Relaxed structures from a DFT study of Si substituting for Al at the coincidence interface of RuAl(110) with Ta-terminated WC-type TaN(0001)

They can include metastable forms and reference structures, such as a clean host or a free molecule. Learned potentials proposed many of the starting structures, and made any amorphous part.

A slab (Al71N60Ru72SiTa80), relaxed in r2SCAN with the first 64 atoms held:
284
Lattice="5.9655 8.4365 0 -11.931 8.4365 0 0 0 34.61" pbc="T T F"
N -7.121 5.087 13.635
N -4.138 9.305 13.635
N 0.288 2.91 13.717
N -2.124 4.574 13.695
N 0.577 5.854 13.723
N -4.454 6.329 13.667
N -9.497 6.762 13.686
N 3.271 7.128 13.717
N -1.829 7.568 13.686
N -6.803 8.029 13.68
N 0.858 8.792 13.695
N -9.223 9.69 13.701
N 3.56 10.072 13.723
N -1.472 10.547 13.667
N -6.514 10.981 13.686
N 1.154 11.786 13.686
N -3.82 12.247 13.68
N -8.938 12.615 13.714
N -6.24 13.908 13.701
N -5.955 16.833 13.714
Ta -5.48 4.962 15.148
Ta -7.744 6.663 15.117
Ta -5.074 7.925 15.134
Ta -2.498 9.18 15.148
Ta -4.761 10.881 15.117
Ta -2.091 12.143 15.134
Ta -0.699 1.495 15.214
Ta -3.192 3.158 15.166
Ta -0.463 4.375 15.161
Ta 2.284 5.713 15.214
Ta -2.798 6.119 15.161
Ta -0.21 7.376 15.166
Ta -10.173 8.265 15.16
Ta 2.52 8.593 15.161
Ta -7.499 9.578 15.185
Ta 0.185 10.337 15.161
Ta -9.926 11.238 15.174
Ta -7.19 12.484 15.16
Ta -4.517 13.796 15.185
Ta -6.944 15.456 15.174
Ru -2.602 7.623 17.318
Ru 0.381 11.841 17.318
Ru 0.407 3.446 17.375
Ru -8.766 7.546 17.354
Ru -5.931 7.513 17.41
Ru 3.39 7.664 17.375
Ru -2.948 11.731 17.41
Ru -5.783 11.764 17.354
Ru -8.652 11.877 17.371
Ru -5.669 16.095 17.371
Ru -2.416 3.528 17.461
Ru 0.566 7.746 17.461
Al -7.264 5.331 17.554
Al -4.137 5.532 17.618
Al -1.043 5.674 17.604
Al -4.282 9.549 17.554
Al -10.13 9.738 17.606
Al -1.155 9.75 17.618
Al 1.939 9.892 17.604
Al -7.148 13.956 17.606
Al -1.139 1.342 17.839
Al 1.844 5.56 17.839
Al -7.227 9.692 17.823
Al -4.244 13.91 17.823
Ta -0.691 1.522 6.522
Ta -3.074 3.207 6.514
Ta -0.391 4.473 6.52
Ta -5.459 4.899 6.502
Ta 2.292 5.741 6.522
Ta -2.775 6.161 6.507
Ta -7.848 6.593 6.502
Ta -0.091 7.425 6.514
Ta -5.162 7.855 6.5
Ta -10.237 8.279 6.515
Ta 2.591 8.691 6.52
Ta -2.476 9.117 6.502
Ta -7.552 9.546 6.509
Ta 0.208 10.379 6.507
Ta -4.865 10.811 6.502
Ta -9.939 11.228 6.52
Ta -2.179 12.074 6.5
Ta -7.254 12.497 6.515
Ta -4.569 13.764 6.509
Ta -6.956 15.446 6.52
N 0.303 2.928 7.991
N -2.081 4.614 7.983
N 0.602 5.879 7.989
N -4.464 6.308 7.97
N 3.286 7.146 7.991
N -1.781 7.57 7.975
N -6.851 8.002 7.971
N 0.902 8.832 7.983
N -4.166 9.265 7.968
N -9.24 9.685 7.984
N 3.585 10.097 7.989
N -1.481 10.527 7.97
N -6.555 10.953 7.977
N 1.202 11.788 7.975
N -3.868 12.22 7.971
N -8.943 12.634 7.989
N -1.183 13.483 7.968
N -6.258 13.903 7.984
N -3.572 15.171 7.977
N -5.961 16.852 7.989
Ta -0.691 1.524 9.4
Ta -3.075 3.209 9.39
Ta -0.392 4.474 9.396
Ta -5.456 4.905 9.374
Ta 2.292 5.742 9.4
Ta -2.774 6.166 9.381
Ta -7.841 6.6 9.374
Ta -0.092 7.428 9.39
Ta -5.157 7.863 9.372
Ta -10.232 8.282 9.391
Ta 2.591 8.692 9.397
Ta -2.473 9.124 9.374
Ta -7.545 9.551 9.384
Ta 0.209 10.384 9.381
Ta -4.859 10.818 9.374
Ta -9.936 11.23 9.397
Ta -2.174 12.081 9.372
Ta -7.249 12.5 9.391
Ta -4.562 13.769 9.384
Ta -6.953 15.448 9.397
N 0.299 2.922 10.847
N -2.086 4.61 10.834
N -7.142 5.055 10.811
N 0.6 5.873 10.843
N -4.462 6.313 10.817
N 3.282 7.14 10.847
N -1.784 7.57 10.825
N -6.844 8.014 10.819
N 0.896 8.828 10.834
N -4.16 9.273 10.811
N -9.232 9.688 10.838
N 3.583 10.091 10.844
N -1.479 10.532 10.817
N -6.551 10.957 10.827
N 1.199 11.788 10.825
N -3.861 12.232 10.819
N -8.943 12.635 10.845
N -6.249 13.906 10.838
N -3.568 15.175 10.827
N -5.96 16.853 10.845
Ta -7.831 6.614 12.25
Ta -4.848 10.832 12.25
Ta -0.7 1.511 12.303
Ta -3.09 3.194 12.278
Ta -0.406 4.463 12.286
Ta -5.453 4.913 12.256
Ta 2.282 5.729 12.303
Ta -2.781 6.159 12.267
Ta -0.107 7.413 12.278
Ta -5.145 7.876 12.25
Ta -10.227 8.287 12.277
Ta 2.577 8.681 12.286
Ta -2.47 9.131 12.256
Ta -7.533 9.563 12.28
Ta 0.201 10.377 12.267
Ta -9.938 11.224 12.286
Ta -2.162 12.094 12.25
Ta -7.244 12.506 12.277
Ta -4.55 13.781 12.28
Ta -6.955 15.442 12.286
Al -4.139 3.447 19.608
Ru -5.681 5.502 19.606
Ru -2.642 5.54 19.636
Al -4.176 7.591 19.601
Al -1.155 7.665 19.61
Ru -2.699 9.72 19.606
Ru 0.341 9.759 19.637
Al -1.193 11.809 19.6
Ru 0.361 1.295 19.73
Al -1.113 3.426 19.714
Al 1.818 3.437 19.678
Ru 3.344 5.514 19.729
Ru 0.318 5.551 19.703
Al -10.143 7.581 19.669
Al -7.215 7.593 19.697
Al 1.867 7.645 19.713
Al 4.799 7.655 19.678
Ru -8.699 9.723 19.716
Ru -5.662 9.68 19.665
Ru 3.301 9.77 19.703
Al -7.162 11.8 19.672
Al -4.232 11.811 19.697
Ru -5.715 13.942 19.715
Ru -2.679 13.898 19.665
Al -4.165 5.512 21.743
Ru -2.669 7.622 21.74
Al -1.184 9.731 21.741
Ru 0.315 11.84 21.74
Al -1.166 1.304 21.821
Ru -2.675 3.407 21.768
Ru 0.327 3.411 21.799
Al -7.144 5.495 21.777
Al -1.186 5.519 21.799
Al 1.817 5.522 21.816
Ru -8.652 7.601 21.79
Ru -5.656 7.604 21.761
Ru 0.31 7.629 21.771
Ru 3.305 7.638 21.799
Al -7.152 9.71 21.793
Al -4.161 9.713 21.778
Al 1.801 9.737 21.805
Ru -8.637 11.83 21.795
Ru -5.668 11.819 21.79
Ru -2.673 11.823 21.761
Al -4.172 13.929 21.794
Ru -5.651 16.053 21.793
Al -10.137 9.725 21.86
Al -7.15 13.944 21.853
Al -4.164 3.393 23.872
Al -1.183 3.43 23.861
Al 1.804 3.393 23.907
Ru -5.646 5.505 23.885
Ru -2.683 5.509 23.896
Ru 0.315 5.513 23.912
Ru 3.287 5.509 23.934
Al -10.137 7.614 23.905
Al -7.148 7.604 23.883
Al -4.159 7.618 23.864
Al -1.185 7.615 23.871
Al 1.805 7.627 23.89
Al 4.792 7.59 23.878
Ru -8.632 9.716 23.917
Ru -5.659 9.715 23.901
Ru -2.665 9.724 23.888
Ru 0.302 9.727 23.886
Ru 3.326 9.731 23.949
Al -7.151 11.829 23.904
Al -4.163 11.821 23.882
Al -1.174 11.835 23.864
Ru -5.647 13.934 23.926
Ru -2.677 13.933 23.899
Ru 0.277 1.291 23.97
Si -1.188 1.288 25.987
Ru -2.646 3.356 25.979
Ru 0.278 3.355 25.987
Al -7.144 5.501 25.993
Al -4.157 5.495 25.996
Al -1.184 5.497 26.007
Al 1.795 5.504 26.015
Ru -8.64 7.6 25.993
Ru -5.653 7.607 25.975
Ru -2.672 7.611 25.974
Ru 0.31 7.608 25.982
Ru 3.322 7.657 25.987
Al -10.081 9.722 26.018
Al -7.149 9.719 26.019
Al -4.162 9.719 25.997
Al -1.177 9.72 26.002
Al 1.755 9.722 25.995
Ru -8.641 11.84 26.003
Ru -5.654 11.826 25.992
Ru -2.669 11.828 25.975
Ru 0.314 11.837 25.974
Al -7.141 13.947 26.029
Al -4.169 13.944 26.013
Ru -5.685 16.093 25.998
Ru 0.233 1.276 28.024
Ru 3.36 9.725 28.017
Al -4.154 3.378 28.063
Al 1.775 3.364 28.075
Al -1.182 3.458 28.096
Ru -5.651 5.496 28.084
Ru -2.692 5.51 28.092
Ru 0.327 5.514 28.098
Ru 3.266 5.486 28.104
Al 4.776 7.539 28.107
Al -10.14 7.624 28.08
Al -7.139 7.61 28.07
Al -4.17 7.616 28.061
Al -1.182 7.604 28.07
Al 1.819 7.633 28.064
Ru -8.636 9.716 28.119
Ru -5.651 9.72 28.096
Ru -2.668 9.714 28.088
Ru 0.311 9.72 28.1
Al -7.145 11.833 28.087
Al -4.149 11.82 28.067
Al -1.18 11.827 28.063
Ru -5.634 13.927 28.11
Ru -2.669 13.939 28.091

A slab (Al71N60Ru72SiTa80), relaxed in r2SCAN with the first 64 atoms held:
284
Lattice="5.9655 8.4365 0 -11.931 8.4365 0 0 0 34.61" pbc="T T F"
N -7.121 5.087 13.635
N -4.138 9.305 13.635
N 0.288 2.91 13.717
N -2.124 4.574 13.695
N 0.577 5.854 13.723
N -4.454 6.329 13.667
N -9.497 6.762 13.686
N 3.271 7.128 13.717
N -1.829 7.568 13.686
N -6.803 8.029 13.68
N 0.858 8.792 13.695
N -9.223 9.69 13.701
N 3.56 10.072 13.723
N -1.472 10.547 13.667
N -6.514 10.981 13.686
N 1.154 11.786 13.686
N -3.82 12.247 13.68
N -8.938 12.615 13.714
N -6.24 13.908 13.701
N -5.955 16.833 13.714
Ta -5.48 4.962 15.148
Ta -7.744 6.663 15.117
Ta -5.074 7.925 15.134
Ta -2.498 9.18 15.148
Ta -4.761 10.881 15.117
Ta -2.091 12.143 15.134
Ta -0.699 1.495 15.214
Ta -3.192 3.158 15.166
Ta -0.463 4.375 15.161
Ta 2.284 5.713 15.214
Ta -2.798 6.119 15.161
Ta -0.21 7.376 15.166
Ta -10.173 8.265 15.16
Ta 2.52 8.593 15.161
Ta -7.499 9.578 15.185
Ta 0.185 10.337 15.161
Ta -9.926 11.238 15.174
Ta -7.19 12.484 15.16
Ta -4.517 13.796 15.185
Ta -6.944 15.456 15.174
Ru -2.602 7.623 17.318
Ru 0.381 11.841 17.318
Ru 0.407 3.446 17.375
Ru -8.766 7.546 17.354
Ru -5.931 7.513 17.41
Ru 3.39 7.664 17.375
Ru -2.948 11.731 17.41
Ru -5.783 11.764 17.354
Ru -8.652 11.877 17.371
Ru -5.669 16.095 17.371
Ru -2.416 3.528 17.461
Ru 0.566 7.746 17.461
Al -7.264 5.331 17.554
Al -4.137 5.532 17.618
Al -1.043 5.674 17.604
Al -4.282 9.549 17.554
Al -10.13 9.738 17.606
Al -1.155 9.75 17.618
Al 1.939 9.892 17.604
Al -7.148 13.956 17.606
Al -1.139 1.342 17.839
Al 1.844 5.56 17.839
Al -7.227 9.692 17.823
Al -4.244 13.91 17.823
Si -3.44 7.735 4.598
Ta -0.684 1.521 6.523
Ta -3.058 3.188 6.514
Ta -0.383 4.457 6.524
Ta -5.478 4.874 6.505
Ta 2.301 5.749 6.525
Ta -2.755 6.111 6.489
Ta -7.871 6.601 6.503
Ta -0.067 7.419 6.517
Ta -5.216 7.857 6.479
Ta -10.24 8.284 6.517
Ta 2.595 8.683 6.52
Ta -2.448 9.16 6.489
Ta -7.57 9.547 6.513
Ta 0.212 10.388 6.511
Ta -4.881 10.832 6.506
Ta -9.931 11.239 6.513
Ta -2.174 12.081 6.504
Ta -7.249 12.508 6.518
Ta -4.578 13.765 6.509
Ta -6.953 15.451 6.526
N -4.47 6.3 7.949
N -4.171 9.269 7.948
N 0.306 2.929 7.993
N -2.072 4.592 7.981
N 0.61 5.881 7.987
N 3.29 7.147 7.996
N -1.775 7.566 7.955
N -6.874 8.003 7.968
N 0.909 8.827 7.98
N -9.241 9.688 7.986
N 3.587 10.096 7.99
N -1.47 10.542 7.971
N -6.555 10.96 7.975
N 1.198 11.781 7.973
N -3.875 12.225 7.968
N -8.942 12.636 7.99
N -1.188 13.477 7.966
N -6.258 13.908 7.989
N -3.574 15.173 7.978
N -5.959 16.854 7.994
Ta -0.689 1.524 9.403
Ta -3.075 3.207 9.392
Ta -0.389 4.474 9.399
Ta -5.456 4.905 9.373
Ta 2.294 5.742 9.404
Ta -2.774 6.165 9.373
Ta -7.844 6.599 9.376
Ta -0.092 7.427 9.39
Ta -5.158 7.862 9.363
Ta -10.233 8.284 9.394
Ta 2.593 8.691 9.4
Ta -2.474 9.123 9.367
Ta -7.546 9.553 9.386
Ta 0.21 10.382 9.385
Ta -4.86 10.819 9.374
Ta -9.935 11.231 9.398
Ta -2.177 12.082 9.376
Ta -7.25 12.502 9.394
Ta -4.564 13.772 9.387
Ta -6.952 15.45 9.402
N 0.3 2.922 10.847
N -2.087 4.61 10.832
N -7.143 5.054 10.81
N 0.6 5.874 10.844
N -4.461 6.315 10.81
N 3.282 7.141 10.85
N -1.787 7.569 10.819
N -6.844 8.014 10.816
N 0.896 8.827 10.835
N -4.16 9.271 10.805
N -9.232 9.689 10.838
N 3.583 10.091 10.844
N -1.48 10.531 10.815
N -6.55 10.957 10.828
N 1.198 11.788 10.824
N -3.862 12.232 10.819
N -8.943 12.636 10.847
N -6.249 13.907 10.84
N -3.568 15.175 10.828
N -5.96 16.854 10.848
Ta -5.145 7.876 12.247
Ta -4.848 10.831 12.249
Ta -0.7 1.512 12.305
Ta -3.09 3.195 12.278
Ta -0.406 4.463 12.287
Ta -5.453 4.913 12.255
Ta 2.282 5.73 12.305
Ta -2.782 6.159 12.264
Ta -7.83 6.614 12.25
Ta -0.108 7.413 12.277
Ta -10.227 8.288 12.279
Ta 2.577 8.681 12.288
Ta -2.471 9.131 12.253
Ta -7.533 9.563 12.281
Ta 0.201 10.376 12.268
Ta -9.938 11.225 12.287
Ta -2.163 12.094 12.251
Ta -7.244 12.506 12.279
Ta -4.55 13.781 12.282
Ta -6.955 15.443 12.288
Al -4.137 3.452 19.611
Ru -5.681 5.508 19.602
Ru -2.641 5.547 19.633
Al -4.176 7.596 19.608
Al -1.155 7.669 19.614
Ru -2.698 9.723 19.602
Ru 0.343 9.763 19.633
Al -1.193 11.814 19.601
Ru 0.361 1.3 19.732
Al -1.112 3.431 19.716
Al 1.817 3.441 19.679
Ru 3.344 5.519 19.732
Ru 0.321 5.557 19.701
Al -10.142 7.585 19.675
Al -7.213 7.598 19.702
Al 1.867 7.65 19.719
Al 4.8 7.66 19.68
Ru -8.7 9.728 19.714
Ru -5.663 9.683 19.662
Ru 3.302 9.775 19.705
Al -7.162 11.805 19.672
Al -4.232 11.816 19.698
Ru -5.716 13.947 19.717
Ru -2.681 13.904 19.663
Al -4.164 5.525 21.731
Al -1.173 9.741 21.727
Ru 0.317 11.853 21.737
Al -1.165 1.313 21.822
Ru -2.67 3.421 21.772
Ru 0.329 3.422 21.805
Al -7.153 5.502 21.761
Al -1.176 5.528 21.788
Al 1.817 5.532 21.818
Ru -8.648 7.61 21.799
Ru -5.659 7.614 21.775
Ru -2.664 7.63 21.754
Ru 0.308 7.637 21.78
Ru 3.309 7.641 21.805
Al -7.163 9.719 21.784
Al -4.161 9.719 21.764
Al 1.798 9.748 21.8
Ru -8.639 11.841 21.798
Ru -5.67 11.826 21.791
Ru -2.675 11.828 21.759
Al -4.171 13.935 21.796
Ru -5.653 16.058 21.798
Al -10.131 9.733 21.857
Al -7.148 13.951 21.861
Ru 0.311 1.303 23.94
Al -4.173 3.409 23.863
Al -1.178 3.414 23.894
Al 1.809 3.409 23.918
Ru -5.665 5.527 23.856
Ru -2.665 5.527 23.868
Ru 0.314 5.525 23.912
Ru 3.287 5.522 23.94
Al -10.125 7.623 23.911
Al -7.131 7.619 23.923
Al -4.157 7.626 23.889
Al -1.199 7.623 23.911
Al 1.796 7.635 23.897
Al 4.792 7.627 23.911
Ru -8.631 9.73 23.926
Ru -5.671 9.718 23.874
Ru -2.65 9.724 23.856
Ru 0.3 9.735 23.888
Ru 3.294 9.744 23.917
Al -7.151 11.844 23.907
Al -4.158 11.835 23.874
Al -1.176 11.846 23.861
Ru -5.645 13.946 23.93
Ru -2.671 13.947 23.895
Al -4.173 5.481 25.858
Al -4.155 9.768 25.855
Al -1.191 1.296 26.032
Ru -2.685 3.407 25.982
Ru 0.302 3.405 26.009
Al -7.149 5.513 25.973
Al -1.182 5.509 25.991
Al 1.789 5.515 26.04
Ru -8.616 7.628 26.007
Ru 0.29 7.624 25.998
Ru 3.284 7.626 25.996
Al -10.117 9.737 26.044
Al -7.14 9.742 26.004
Al -1.176 9.736 25.975
Al 1.786 9.724 26.009
Ru -8.629 11.85 26.017
Ru -5.641 11.845 25.99
Ru -2.661 11.839 25.982
Ru 0.301 11.844 25.978
Al -7.137 13.957 26.035
Al -4.144 13.964 26.022
Ru -5.645 16.066 26.004
Ru -5.603 7.624 26.105
Ru -2.72 7.625 26.104
Al -4.187 3.336 28.041
Ru -5.509 5.575 27.981
Ru -2.864 5.59 27.983
Ru -5.456 9.661 27.988
Ru -2.82 9.666 27.977
Al -4.136 11.916 28.046
Ru 0.286 1.322 28.118
Al 1.8 3.404 28.096
Al -1.257 3.454 28.076
Ru 0.278 5.509 28.115
Ru 3.313 5.491 28.118
Al -7.153 7.646 28.127
Al -1.166 7.604 28.125
Al 1.798 7.594 28.083
Al 4.782 7.624 28.075
Al -10.125 7.655 28.091
Ru -8.603 9.74 28.121
Ru 0.274 9.708 28.097
Ru 3.278 9.721 28.112
Al -7.069 11.797 28.085
Al -1.179 11.841 28.061
Ru -5.64 13.966 28.118
Ru -2.628 13.978 28.102
